Relaxed structures: Fm-3m Ir(110) on Fm-3m MgO(100)

5 cells of Ir(110) on 6 of MgO(100), with [1-11] along [01-3]; the film is strained by +3.6% and −2.3% in the plane and −0.4% along its normal. The learned potential PET-MAD placed the film on the substrate, for up to three pairs of terminations. DFT then relaxed up to 6 Å on each side of the interface, with the rest of the substrate held and the rest of the film rigid, and the same atoms of each slab alone.

The interface (Ir45Mg54O54), relaxed in r2SCAN+rVV10:
153
Lattice="2.9591 5.9181 0 -5.9181 5.9181 0 0 0 43.2" pbc="T T F"
Mg -0.003 2.959 6.749
O -1.482 4.438 6.733
O 1.477 4.438 6.733
Mg -2.962 5.918 6.749
Mg -0.003 5.918 6.749
Mg 2.956 5.918 6.749
O -4.441 7.397 6.733
O -1.482 7.397 6.733
O 1.477 7.397 6.733
Mg -2.962 8.877 6.749
Mg -0.003 8.877 6.749
O -1.482 10.356 6.733
Mg -1.482 4.439 8.837
Mg 1.477 4.438 8.837
Mg -4.441 7.397 8.837
Mg -1.482 7.397 8.837
Mg 1.477 7.397 8.837
Mg -1.482 10.357 8.837
O -0.003 2.958 8.856
O -2.962 5.918 8.856
O -0.003 5.918 8.856
O 2.956 5.918 8.856
O -2.962 8.877 8.856
O -0.003 8.877 8.856
Mg -0.002 2.959 10.932
O -1.481 4.438 10.949
O 1.478 4.438 10.949
Mg -2.961 5.918 10.932
Mg -0.002 5.918 10.932
Mg 2.957 5.918 10.932
O -4.44 7.397 10.949
O -1.481 7.397 10.949
O 1.478 7.397 10.949
Mg -2.961 8.877 10.932
Mg -0.002 8.877 10.932
O -1.481 10.356 10.949
O 0 0 13.032
Mg -1.48 1.48 13.032
O -2.959 2.959 13.032
O 0 2.959 13.032
Mg -4.439 4.439 13.032
Mg -1.479 4.439 13.032
Mg 1.48 4.439 13.032
O -2.959 5.918 13.032
O 0 5.918 13.032
Mg -4.439 7.398 13.032
Mg -1.479 7.398 13.032
O -2.959 8.877 13.032
Mg 0 0 15.124
O -1.48 1.48 15.124
Mg -2.959 2.959 15.124
Mg 0 2.959 15.124
O -4.439 4.439 15.124
O -1.479 4.439 15.124
O 1.48 4.439 15.124
Mg -2.959 5.918 15.124
Mg 0 5.918 15.124
O -4.439 7.398 15.124
O -1.479 7.398 15.124
Mg -2.959 8.877 15.124
O 0 0 17.216
Mg -1.48 1.48 17.216
O -2.959 2.959 17.216
O 0 2.959 17.216
Mg -4.439 4.439 17.216
Mg -1.479 4.439 17.216
Mg 1.48 4.439 17.216
O -2.959 5.918 17.216
O 0 5.918 17.216
Mg -4.439 7.398 17.216
Mg -1.479 7.398 17.216
O -2.959 8.877 17.216
Mg 0 0 19.313
Mg -2.959 2.959 19.31
Mg 0.004 2.958 19.318
O -4.438 4.441 19.311
O -1.478 4.438 19.317
O 1.476 4.44 19.319
Mg -2.955 5.919 19.319
Mg -0.004 5.917 19.319
O -4.435 7.396 19.318
O -1.481 7.398 19.317
O 1.479 7.396 19.311
Mg -2.962 8.879 19.318
O 0 0 21.395
Mg -1.474 1.48 21.397
O -2.959 2.959 21.386
O 0.014 2.961 21.431
Mg -1.473 4.432 21.42
Mg 1.458 4.431 21.426
O -2.936 5.927 21.44
O -0.023 5.909 21.44
Mg -4.417 7.405 21.426
Mg -1.486 7.404 21.42
O -2.973 8.875 21.431
Mg -1.485 10.356 21.397
O -1.452 1.469 23.4
O -1.507 10.368 23.4
Mg 0 0 23.452
Mg -2.959 2.959 23.454
Mg -0.015 2.898 23.614
O -1.527 4.399 23.604
O 1.401 4.423 23.598
Mg -2.977 5.852 23.586
Mg 0.019 5.985 23.586
O -4.359 7.413 23.599
O -1.432 7.438 23.605
Mg -2.944 8.939 23.614
Ir -1.725 3.628 25.865
Ir 0.704 4.73 25.916
Ir -3.665 7.106 25.915
Ir -1.236 8.209 25.864
Ir 2.958 5.918 26.079
Ir 0.274 2.387 27.148
Ir -3.839 4.71 27.123
Ir -1.481 5.918 27.129
Ir 0.878 7.127 27.124
Ir -3.235 9.449 27.147
Ir -1.78 3.561 28.464
Ir 0.592 4.745 28.488
Ir -3.553 7.092 28.487
Ir -1.181 8.275 28.463
Ir -0.002 0.001 28.625
Ir 0.292 2.378 29.868
Ir -3.84 4.722 29.861
Ir -1.481 5.918 29.862
Ir 0.878 7.115 29.861
Ir -3.253 9.459 29.868
Ir -0.001 0 31.215
Ir -1.777 3.551 31.215
Ir 0.591 4.735 31.215
Ir -3.552 7.102 31.215
Ir -1.185 8.286 31.215
Ir 0.295 2.367 32.531
Ir -3.847 4.734 32.531
Ir -1.48 5.918 32.531
Ir 0.887 7.102 32.531
Ir -3.255 9.469 32.531
Ir -1.774 3.55 33.898
Ir 0.593 4.734 33.898
Ir -5.917 5.917 33.898
Ir -3.55 7.101 33.898
Ir -1.182 8.285 33.898
Ir 0.301 2.366 35.3
Ir -3.841 4.733 35.3
Ir -1.474 5.917 35.3
Ir 0.893 7.101 35.3
Ir -3.249 9.468 35.3
Ir -1.77 3.548 36.47
Ir 0.597 4.732 36.47
Ir -5.913 5.915 36.47
Ir -3.546 7.099 36.47
Ir -1.179 8.283 36.47

The strained slab of Fm-3m Ir(110) alone (Ir45), relaxed in r2SCAN+rVV10:
45
Lattice="2.9591 5.9181 0 -5.9181 5.9181 0 0 0 24" pbc="T T F"
Ir -0.003 0.003 6.749
Ir -1.778 3.554 6.749
Ir 0.589 4.737 6.749
Ir -3.554 7.104 6.749
Ir -1.186 8.288 6.749
Ir 0.293 2.37 7.92
Ir -3.85 4.737 7.919
Ir -1.483 5.921 7.92
Ir 0.885 7.104 7.919
Ir -3.258 9.472 7.92
Ir -0.004 0.003 9.325
Ir -1.779 3.554 9.325
Ir 0.588 4.738 9.325
Ir -3.554 7.105 9.325
Ir -1.187 8.288 9.325
Ir 0.292 2.37 10.66
Ir -3.85 4.738 10.659
Ir -1.483 5.921 10.66
Ir 0.884 7.105 10.66
Ir -3.258 9.472 10.66
Ir -0.004 0.003 12.006
Ir -1.78 3.554 12.006
Ir 0.588 4.738 12.006
Ir -3.555 7.105 12.006
Ir -1.188 8.289 12.006
Ir 0.293 2.37 13.321
Ir -3.85 4.737 13.321
Ir -1.483 5.921 13.321
Ir 0.884 7.104 13.321
Ir -3.258 9.472 13.321
Ir -0.002 0.002 14.688
Ir -1.777 3.553 14.688
Ir 0.59 4.737 14.688
Ir -3.553 7.104 14.688
Ir -1.185 8.287 14.688
Ir 0.299 2.369 16.091
Ir -3.844 4.736 16.091
Ir -1.477 5.92 16.091
Ir 0.89 7.104 16.091
Ir -3.252 9.471 16.091
Ir -1.773 3.551 17.261
Ir 0.594 4.734 17.261
Ir -5.916 5.918 17.261
Ir -3.549 7.102 17.261
Ir -1.181 8.285 17.261
